Relaxed structures from a DFT study of these cases:
- the reaction Zr(HCOO)3* + F* + HCOOH(g) → Zr(HCOO)4* + HF(g) at a top Zr atom (originally bonded to 6 F) on β-ZrF4(100)
- the reaction Zr(HCOO)4* → Zr vacancy + Zr(HCOO)4(g) at a top Zr atom (originally bonded to 6 F) on β-ZrF4(100)
- the reaction Zr* + 4 F* → Zr vacancy + ZrF4(g) at a top Zr atom (originally bonded to 6 F) on β-ZrF4(100)
- the reaction Zr* + 4 F* + 4 HCOOH(g) → Zr vacancy + Zr(HCOO)4(g) + 4 HF(g) at a top Zr atom (originally bonded to 6 F) on β-ZrF4(100)
- the etch reaction ZrF4(s) + 4 HCOOH(g) → Zr(HCOO)4(g) + 4 HF(g) of bulk ZrF4 (C2/c)
- a top Zr atom (originally bonded to 6 F) carrying 3 HCOO (the surface has 3 F fewer) on β-ZrF4(100)
- a top Zr atom (originally bonded to 6 F) carrying 4 HCOO (the surface has 4 F fewer) on β-ZrF4(100)

They can include metastable forms and reference structures, such as a clean host or a free molecule. Learned potentials proposed many of the starting structures, and made any amorphous part.

A slab (C4F124H4O8Zr32), relaxed in r2SCAN+rVV10 with the first 54 atoms held:
172
Lattice="12.5928 0 0 3.1541 12.1914 0 0 0 32.5" pbc="T T F"
F 8.293 0.229 6.013
F 3.203 1.425 6
F 3.574 6.325 6.014
F 11.076 7.521 6
F 10.513 4.226 6.604
F 6.764 6.041 6.618
F 5.794 10.322 6.604
F 14.638 12.137 6.618
F 1.495 4.386 6.896
F 9.369 10.482 6.896
F 5.878 0.895 7.079
F 13.751 6.991 7.079
F 4.005 3.724 7.285
F 11.879 9.819 7.285
Zr 4.113 1.719 7.613
Zr 2.83 5.574 7.57
Zr 11.987 7.815 7.613
Zr 10.704 11.67 7.57
F 10.845 2.102 8.087
F 6.126 8.197 8.088
F 8.74 5.354 8.188
F 4.021 11.45 8.188
F 11.486 5.972 8.32
F 6.767 12.068 8.32
F 4.787 5.819 8.4
F 12.66 11.915 8.4
Zr 11.532 0.152 8.48
Zr 10.416 4.125 8.471
Zr 6.812 6.248 8.48
Zr 5.697 10.221 8.471
F 7.436 0.999 9.049
F 2.662 2.151 9
F 2.717 7.094 9.049
F 10.536 8.247 9.001
F 0.376 1.393 9.327
F 5.309 2.244 9.284
F 8.855 3.015 9.265
F 12.305 3.808 9.312
F 6.688 4.335 9.289
F 8.249 7.488 9.327
F 13.182 8.34 9.285
F 4.135 9.111 9.265
F 7.586 9.904 9.312
F 14.561 10.431 9.289
F 2.225 4.56 9.396
F 10.1 10.656 9.396
F 10.72 0.757 10.428
Zr 7.088 2.545 10.386
Zr 1.327 2.974 10.4
F 10.132 5.055 10.414
F 6.001 6.853 10.428
Zr 2.369 8.641 10.386
Zr 9.201 9.069 10.4
F 5.413 11.15 10.414
F 6.193 0.954 11.429
F 9.728 7.287 11.448
F 1.827 1.194 11.454
F 8.634 1.633 11.503
F 12.272 2.459 11.538
F 3.103 3.322 11.479
F 8.03 4.041 11.482
F 14.094 7.068 11.471
F 3.923 7.731 11.489
F 10.958 9.453 11.498
F 13.474 9.598 11.519
F 3.306 10.138 11.47
F 8.677 10.749 11.53
F 5.621 3.467 11.562
F 13.393 4.639 11.556
F 7.584 8.544 11.57
Zr 9.391 5.403 12.347
F 5.59 9.572 12.341
Zr 4.666 11.478 12.345
F 12.212 0.085 12.356
Zr 10.614 1.467 12.358
F 10.288 3.491 12.371
F 7.503 6.185 12.352
Zr 5.887 7.556 12.372
F 5.111 5.676 12.773
F 11.39 5.675 12.796
F 6.672 11.78 12.789
F 12.965 11.797 12.798
F 2.71 5.2 13.061
F 12.478 7.878 13.137
Zr 8.689 12.084 13.146
F 4.597 1.783 13.189
Zr 4.275 3.814 13.158
Zr 13.405 5.99 13.191
Zr 12.19 9.901 13.159
F 10.571 11.279 13.17
F 6.935 1.315 13.886
F 1.494 0.637 13.968
F 9.352 1.845 14.017
F 11.842 1.901 14.012
F 2.634 2.85 14.043
F 9.367 6.758 13.981
F 4.572 7.886 13.986
F 10.539 8.936 14.037
F 14.128 9.697 13.992
F 8.355 10.145 13.989
F 3.998 10.393 14.018
F 6.195 3.665 14.079
F 13.14 4.109 14.091
F 8.66 4.331 14.062
F 2.158 7.292 14.1
F 7.086 7.941 14.066
F 4.993 0.177 15.124
Zr 7.805 2.727 15.075
F 4.087 4.615 15.097
F 12.635 6.337 15.138
Zr 8.836 8.458 15.14
F 12.065 10.618 15.127
Zr 0.954 2.269 15.164
Zr 3.128 8.854 15.17
F 8.263 0.874 16.091
F 12.714 0.73 16.229
F 2.689 1.395 16.173
F 6.131 2.205 16.242
F 9.771 10.063 16.221
F 15.304 10.485 16.248
F 12.05 3.169 16.278
F 8.127 6.835 16.28
F 3.464 7.023 16.276
F 10.489 7.609 16.268
F 13.903 8.396 16.267
F 4.857 9.08 16.316
F 7.388 9.194 16.348
F 9.412 3.094 16.394
F 1.843 3.773 16.372
F 7.3 4.322 16.371
Zr 3.278 5.097 17.023
Zr 11.304 11.237 17.012
Zr 4.553 1.122 17.06
Zr 12.374 7.287 17.061
F 13.337 11.537 17.105
F 5.304 5.555 17.214
F 6.916 11.46 17.236
F 4.11 3.182 17.331
F 14.042 6.036 17.343
F 11.475 5.433 17.386
F 6.339 0.009 17.5
F 11.868 9.317 17.512
F 4.561 11.219 17.643
Zr 7.229 5.755 17.818
F 10.944 1.524 17.908
Zr 10.73 3.564 17.939
Zr 15.256 11.875 18.042
F 9.148 5.133 18.1
Zr 6.043 9.735 18.056
F 6.527 7.576 18.27
O 0.892 1.46 18.603
O 14.911 9.791 18.655
F 4.392 1.193 18.94
F 3.316 5.16 18.919
O 4.307 8.773 18.942
F 7.755 9.628 18.915
C 0.902 2.626 19.031
O 12.54 3.466 18.976
F 12.448 7.304 18.956
C 3.052 8.84 19.017
O 11.581 11.644 19.012
H 2.541 7.962 19.437
H 1.827 2.995 19.498
F 6.86 4.989 19.503
F 9.833 3.164 19.568
O 13.714 11.954 19.683
O 5.742 10.827 19.893
C 12.496 11.896 19.874
O 3.626 11.621 20.012
C 4.784 11.422 20.45
H 12.125 12.078 20.89
H 4.988 11.801 21.462

A slab (C4F124H4O8Zr32), relaxed in r2SCAN+rVV10 with the first 54 atoms held:
172
Lattice="12.5928 0 0 3.1541 12.1914 0 0 0 32.5" pbc="T T F"
F 8.293 0.229 6.013
F 3.203 1.425 6
F 3.574 6.325 6.014
F 11.076 7.521 6
F 10.513 4.226 6.604
F 6.764 6.041 6.618
F 5.794 10.322 6.604
F 14.638 12.137 6.618
F 1.495 4.386 6.896
F 9.369 10.482 6.896
F 5.878 0.895 7.079
F 13.751 6.991 7.079
F 4.005 3.724 7.285
F 11.879 9.819 7.285
Zr 4.113 1.719 7.613
Zr 2.83 5.574 7.57
Zr 11.987 7.815 7.613
Zr 10.704 11.67 7.57
F 10.845 2.102 8.087
F 6.126 8.197 8.088
F 8.74 5.354 8.188
F 4.021 11.45 8.188
F 11.486 5.972 8.32
F 6.767 12.068 8.32
F 4.787 5.819 8.4
F 12.66 11.915 8.4
Zr 11.532 0.152 8.48
Zr 10.416 4.125 8.471
Zr 6.812 6.248 8.48
Zr 5.697 10.221 8.471
F 7.436 0.999 9.049
F 2.662 2.151 9
F 2.717 7.094 9.049
F 10.536 8.247 9.001
F 0.376 1.393 9.327
F 5.309 2.244 9.284
F 8.855 3.015 9.265
F 12.305 3.808 9.312
F 6.688 4.335 9.289
F 8.249 7.488 9.327
F 13.182 8.34 9.285
F 4.135 9.111 9.265
F 7.586 9.904 9.312
F 14.561 10.431 9.289
F 2.225 4.56 9.396
F 10.1 10.656 9.396
F 10.72 0.757 10.428
Zr 7.088 2.545 10.386
Zr 1.327 2.974 10.4
F 10.132 5.055 10.414
F 6.001 6.853 10.428
Zr 2.369 8.641 10.386
Zr 9.201 9.069 10.4
F 5.413 11.15 10.414
F 6.197 0.952 11.434
F 9.722 7.292 11.445
F 1.835 1.192 11.468
F 8.635 1.635 11.49
F 3.091 3.341 11.49
F 8.031 4.05 11.461
F 13.393 4.644 11.549
F 14.087 7.058 11.458
F 3.921 7.732 11.496
F 10.961 9.446 11.501
F 13.48 9.588 11.528
F 3.309 10.136 11.476
F 8.676 10.747 11.536
F 12.284 2.458 11.557
F 5.615 3.463 11.558
F 7.575 8.549 11.565
F 12.221 0.085 12.348
Zr 9.387 5.404 12.337
F 7.497 6.188 12.349
Zr 10.61 1.468 12.354
F 10.295 3.492 12.365
Zr 5.889 7.55 12.371
F 5.584 9.57 12.358
Zr 4.669 11.476 12.351
F 5.085 5.675 12.766
F 11.384 5.681 12.79
F 6.671 11.774 12.804
F 12.973 11.793 12.772
F 2.685 5.175 13.141
F 12.47 7.878 13.143
F 10.58 11.285 13.146
F 4.59 1.778 13.176
Zr 4.277 3.802 13.176
Zr 13.395 5.983 13.18
Zr 12.192 9.91 13.16
Zr 8.697 12.091 13.151
F 6.919 1.296 13.928
F 1.476 0.605 14.01
F 9.323 1.837 13.974
F 11.812 1.837 14.048
F 2.612 2.81 14.036
F 6.206 3.657 14.048
F 8.627 4.364 14
F 9.38 6.785 13.975
F 2.172 7.346 14
F 4.598 7.875 14.003
F 14.103 9.72 14.022
F 8.376 10.154 14.005
F 3.976 10.375 14.037
F 13.078 4.059 14.058
F 7.104 7.943 14.064
F 10.564 8.968 14.071
F 4.949 0.194 15.129
Zr 7.833 2.762 15.087
F 4.114 4.536 15.125
F 12.701 6.308 15.129
Zr 8.849 8.456 15.142
Zr 3.118 8.815 15.145
F 12.073 10.721 15.125
Zr 0.927 2.268 15.159
F 8.253 0.945 16.111
F 2.652 1.427 16.245
F 6.1 2.239 16.237
F 9.494 3.276 16.185
F 3.419 6.954 16.187
F 13.924 8.343 16.245
F 9.77 10.092 16.245
F 12.747 0.722 16.345
F 12.02 3.088 16.329
F 1.828 3.821 16.284
F 7.266 4.348 16.335
F 8.168 6.846 16.316
F 10.511 7.657 16.257
F 7.358 9.194 16.321
F 15.226 10.445 16.282
F 4.798 9.029 16.362
Zr 3.264 5.084 17.048
Zr 11.301 11.29 16.995
Zr 4.553 1.138 17.052
Zr 12.367 7.262 17.069
F 13.357 11.836 17.105
F 5.295 5.612 17.162
F 6.919 11.458 17.209
F 11.403 5.46 17.314
F 4.083 3.189 17.403
F 14.032 6.039 17.409
F 11.97 9.387 17.42
F 6.34 0.042 17.509
F 4.581 11.173 17.637
Zr 7.212 5.728 17.822
Zr 10.736 3.544 18.022
Zr 6.109 9.709 18.038
Zr 15.234 11.682 18.031
F 9.064 5.009 18.154
F 6.607 7.585 18.29
F 9.446 2.16 18.438
O 12.078 1.637 18.614
O 13.013 3.602 18.715
O 15.026 9.675 18.736
F 4.293 1.145 18.93
C 13.093 2.391 18.905
F 3.401 5.293 18.923
F 7.829 9.66 18.872
F 12.376 7.366 18.955
O 4.429 8.693 19.01
O 11.589 11.559 19.012
C 3.182 8.725 19.096
H 1.405 1.923 19.309
F 6.723 4.967 19.478
H 2.683 7.842 19.519
O 13.733 11.818 19.651
F 10.757 4.048 19.85
C 12.51 11.844 19.847
O 5.797 10.814 19.88
O 3.767 11.815 19.922
C 4.899 11.521 20.391
H 12.157 12.127 20.845
H 5.128 11.942 21.381

A slab (C4F124H4O8Zr32), relaxed in r2SCAN+rVV10 with the first 54 atoms held:
172
Lattice="12.5928 0 0 3.1541 12.1914 0 0 0 32.5" pbc="T T F"
F 8.293 0.229 6.013
F 3.203 1.425 6
F 3.574 6.325 6.014
F 11.076 7.521 6
F 10.513 4.226 6.604
F 6.764 6.041 6.618
F 5.794 10.322 6.604
F 14.638 12.137 6.618
F 1.495 4.386 6.896
F 9.369 10.482 6.896
F 5.878 0.895 7.079
F 13.751 6.991 7.079
F 4.005 3.724 7.285
F 11.879 9.819 7.285
Zr 4.113 1.719 7.613
Zr 2.83 5.574 7.57
Zr 11.987 7.815 7.613
Zr 10.704 11.67 7.57
F 10.845 2.102 8.087
F 6.126 8.197 8.088
F 8.74 5.354 8.188
F 4.021 11.45 8.188
F 11.486 5.972 8.32
F 6.767 12.068 8.32
F 4.787 5.819 8.4
F 12.66 11.915 8.4
Zr 11.532 0.152 8.48
Zr 10.416 4.125 8.471
Zr 6.812 6.248 8.48
Zr 5.697 10.221 8.471
F 7.436 0.999 9.049
F 2.662 2.151 9
F 2.717 7.094 9.049
F 10.536 8.247 9.001
F 0.376 1.393 9.327
F 5.309 2.244 9.284
F 8.855 3.015 9.265
F 12.305 3.808 9.312
F 6.688 4.335 9.289
F 8.249 7.488 9.327
F 13.182 8.34 9.285
F 4.135 9.111 9.265
F 7.586 9.904 9.312
F 14.561 10.431 9.289
F 2.225 4.56 9.396
F 10.1 10.656 9.396
F 10.72 0.757 10.428
Zr 7.088 2.545 10.386
Zr 1.327 2.974 10.4
F 10.132 5.055 10.414
F 6.001 6.853 10.428
Zr 2.369 8.641 10.386
Zr 9.201 9.069 10.4
F 5.413 11.15 10.414
F 6.2 0.962 11.441
F 1.834 1.201 11.447
F 8.641 1.648 11.505
F 3.108 3.348 11.489
F 8.034 4.046 11.467
F 14.083 7.072 11.462
F 9.717 7.288 11.452
F 3.933 7.74 11.498
F 10.982 9.436 11.456
F 13.499 9.598 11.542
F 3.314 10.142 11.461
F 8.651 10.743 11.519
F 12.272 2.465 11.559
F 5.62 3.483 11.55
F 13.432 4.637 11.56
F 7.575 8.547 11.578
F 12.211 0.093 12.34
Zr 9.396 5.392 12.336
Zr 4.659 11.479 12.329
Zr 10.61 1.468 12.363
F 10.296 3.493 12.41
F 7.509 6.189 12.358
Zr 5.89 7.563 12.389
F 5.592 9.585 12.378
F 5.107 5.686 12.779
F 11.411 5.691 12.765
F 6.664 11.79 12.761
F 12.956 11.809 12.758
Zr 12.181 9.924 13.146
F 10.557 11.277 13.062
Zr 8.67 12.059 13.143
F 4.621 1.788 13.182
Zr 4.288 3.82 13.155
F 2.713 5.209 13.166
Zr 13.413 6.013 13.216
F 12.486 7.908 13.18
F 1.503 0.648 13.941
F 10.499 8.949 13.935
F 6.922 1.228 13.955
F 9.308 1.815 14.018
F 2.663 2.846 14.023
F 6.219 3.647 14.035
F 13.117 4.045 14.015
F 8.603 4.329 14.029
F 9.423 6.709 13.974
F 2.205 7.432 13.962
F 4.604 7.918 14.014
F 8.356 10.12 14.017
F 3.937 10.435 14.012
F 11.808 1.829 14.071
F 7.135 7.904 14.104
F 14.095 9.824 14.059
F 4.881 0.138 15.093
Zr 0.982 2.282 15.108
Zr 7.766 2.716 15.067
F 4.185 4.601 15.13
F 12.819 6.309 15.145
Zr 8.931 8.381 15.114
F 11.961 10.713 15.066
Zr 3.077 8.901 15.164
F 2.671 1.44 16.13
F 6.001 2.18 16.146
F 10.654 7.634 16.123
F 12.154 3.247 16.24
F 9.475 3.272 16.193
F 3.437 7.048 16.231
F 13.907 8.436 16.199
F 4.89 9.22 16.191
F 9.742 10.014 16.217
F 0.303 0.697 16.304
F 8.207 1.018 16.263
F 1.921 3.811 16.292
F 8.265 6.712 16.284
F 7.487 9.067 16.441
F 2.814 10.505 16.449
F 7.259 4.222 16.48
Zr 4.465 1.083 17.023
Zr 3.329 5.128 17.026
Zr 11.212 11.252 17.023
F 6.688 11.4 17.109
F 13.232 11.642 17.071
F 11.505 5.397 17.216
F 5.382 5.777 17.253
Zr 12.434 7.326 17.271
F 10.934 1.597 17.41
F 4.128 3.19 17.371
F 14.038 5.953 17.406
F 9.321 12.152 17.43
F 11.897 9.378 17.45
Zr 10.758 3.584 17.758
Zr 7.312 5.714 17.868
Zr 6.084 9.515 17.916
Zr 15.062 12 18.047
F 9.204 4.973 18.226
F 7.127 7.614 18.47
O 4.549 11 18.546
O 0.757 1.457 18.68
F 4.708 8.401 18.699
O 14.373 10.133 18.742
F 11.321 7.252 18.821
F 4.167 1.077 18.893
F 3.403 5.148 18.915
O 13.79 7.993 18.864
F 11.307 11.536 18.898
O 12.417 3.46 19.002
C 0.79 2.63 19.078
C 14.415 8.993 19.271
O 9.749 2.664 19.377
H 1.72 3.007 19.524
F 6.849 4.89 19.501
F 7.02 10.08 19.48
O 10.577 0.576 19.616
C 4.39 11.192 19.818
C 9.77 1.488 19.872
H 2.448 8.854 20.163
O 3.347 11.723 20.2
H 5.186 10.884 20.503
H 8.992 1.276 20.615

A slab (C4F124H4O8Zr32), relaxed in r2SCAN+rVV10 with the first 54 atoms held:
172
Lattice="12.5928 0 0 3.1541 12.1914 0 0 0 32.5" pbc="T T F"
F 8.293 0.229 6.013
F 3.203 1.425 6
F 3.574 6.325 6.014
F 11.076 7.521 6
F 10.513 4.226 6.604
F 6.764 6.041 6.618
F 5.794 10.322 6.604
F 14.638 12.137 6.618
F 1.495 4.386 6.896
F 9.369 10.482 6.896
F 5.878 0.895 7.079
F 13.751 6.991 7.079
F 4.005 3.724 7.285
F 11.879 9.819 7.285
Zr 4.113 1.719 7.613
Zr 2.83 5.574 7.57
Zr 11.987 7.815 7.613
Zr 10.704 11.67 7.57
F 10.845 2.102 8.087
F 6.126 8.197 8.088
F 8.74 5.354 8.188
F 4.021 11.45 8.188
F 11.486 5.972 8.32
F 6.767 12.068 8.32
F 4.787 5.819 8.4
F 12.66 11.915 8.4
Zr 11.532 0.152 8.48
Zr 10.416 4.125 8.471
Zr 6.812 6.248 8.48
Zr 5.697 10.221 8.471
F 7.436 0.999 9.049
F 2.662 2.151 9
F 2.717 7.094 9.049
F 10.536 8.247 9.001
F 0.376 1.393 9.327
F 5.309 2.244 9.284
F 8.855 3.015 9.265
F 12.305 3.808 9.312
F 6.688 4.335 9.289
F 8.249 7.488 9.327
F 13.182 8.34 9.285
F 4.135 9.111 9.265
F 7.586 9.904 9.312
F 14.561 10.431 9.289
F 2.225 4.56 9.396
F 10.1 10.656 9.396
F 10.72 0.757 10.428
Zr 7.088 2.545 10.386
Zr 1.327 2.974 10.4
F 10.132 5.055 10.414
F 6.001 6.853 10.428
Zr 2.369 8.641 10.386
Zr 9.201 9.069 10.4
F 5.413 11.15 10.414
F 9.718 7.286 11.439
F 6.219 0.957 11.463
F 1.834 1.194 11.453
F 8.642 1.646 11.498
F 3.089 3.323 11.508
F 8.02 4.058 11.472
F 13.39 4.651 11.538
F 14.089 7.068 11.478
F 3.922 7.732 11.471
F 10.97 9.44 11.479
F 13.471 9.591 11.52
F 3.302 10.146 11.464
F 12.28 2.464 11.551
F 5.618 3.467 11.558
F 7.573 8.55 11.555
F 8.687 10.739 11.563
Zr 9.382 5.397 12.342
F 5.58 9.58 12.343
Zr 4.672 11.488 12.34
F 12.223 0.098 12.36
Zr 10.615 1.47 12.375
F 10.287 3.491 12.369
F 7.495 6.198 12.381
Zr 5.886 7.562 12.362
F 5.105 5.676 12.745
F 11.385 5.666 12.786
F 6.679 11.779 12.798
F 12.975 11.791 12.791
F 2.702 5.177 13.101
Zr 12.17 9.902 13.137
F 10.582 11.287 13.135
F 4.622 1.779 13.182
Zr 4.301 3.816 13.173
Zr 13.391 5.966 13.181
F 12.47 7.874 13.162
Zr 8.696 12.091 13.185
F 9.383 6.776 13.945
F 4.534 7.874 13.935
F 1.518 0.645 13.986
F 6.917 1.258 14.03
F 9.318 1.841 14
F 11.845 1.887 14.046
F 13.163 4.054 14.049
F 7.077 8.03 14.049
F 10.521 8.948 14.014
F 14.114 9.716 13.978
F 3.949 10.41 13.989
F 2.71 2.825 14.112
F 6.222 3.637 14.086
F 8.661 4.347 14.055
F 2.132 7.288 14.061
F 8.365 10.177 14.059
F 4.172 4.661 15.091
F 12.627 6.265 15.133
Zr 8.851 8.424 15.138
Zr 3.071 8.839 15.088
F 12.052 10.643 15.111
F 4.898 0.183 15.179
Zr 0.994 2.282 15.182
Zr 7.833 2.768 15.154
F 4.96 9.164 16.048
F 7.993 6.797 16.092
F 8.324 0.899 16.189
F 3.49 7.097 16.229
F 10.488 7.565 16.219
F 13.844 8.384 16.203
F 9.801 10.047 16.224
F 12.744 0.728 16.255
F 2.69 1.348 16.299
F 6.16 2.18 16.308
F 9.55 3.106 16.287
F 12.139 3.2 16.305
F 1.955 3.797 16.335
F 2.759 10.398 16.296
F 7.365 4.322 16.45
F 7.485 9.186 16.499
Zr 3.411 5.146 17.034
Zr 11.335 11.219 17.01
Zr 4.58 1.117 17.107
Zr 12.37 7.232 17.062
F 13.377 11.473 17.076
F 4.177 3.193 17.333
F 5.387 5.711 17.257
F 14.097 6.047 17.278
F 11.395 5.429 17.467
F 11.854 9.283 17.509
F 7.024 11.368 17.477
F 9.524 12.161 17.535
F 4.583 11.246 17.59
F 10.911 1.465 17.781
Zr 5.865 9.654 17.803
Zr 10.786 3.487 17.967
Zr 7.45 5.891 17.958
Zr 15.235 11.862 18.041
F 9.058 4.593 18.263
F 6.458 7.791 18.365
O 4.057 8.716 18.513
F 8.841 7.077 18.575
O 14.713 9.829 18.69
O 0.749 1.301 18.803
C 2.841 8.817 18.828
O 12.725 3.458 18.866
F 3.324 5.163 18.923
F 12.561 7.298 18.944
F 4.416 1.217 18.99
O 11.68 11.662 19.018
C 0.927 2.509 19.088
H 2.365 7.922 19.252
H 1.88 2.773 19.567
F 6.731 5.17 19.556
F 10.289 2.984 19.739
O 13.803 12.044 19.69
O 5.815 10.356 19.752
C 12.579 11.959 19.875
O 3.782 11.294 20.046
C 4.904 10.954 20.433
H 12.207 12.166 20.885
H 5.179 11.157 21.477
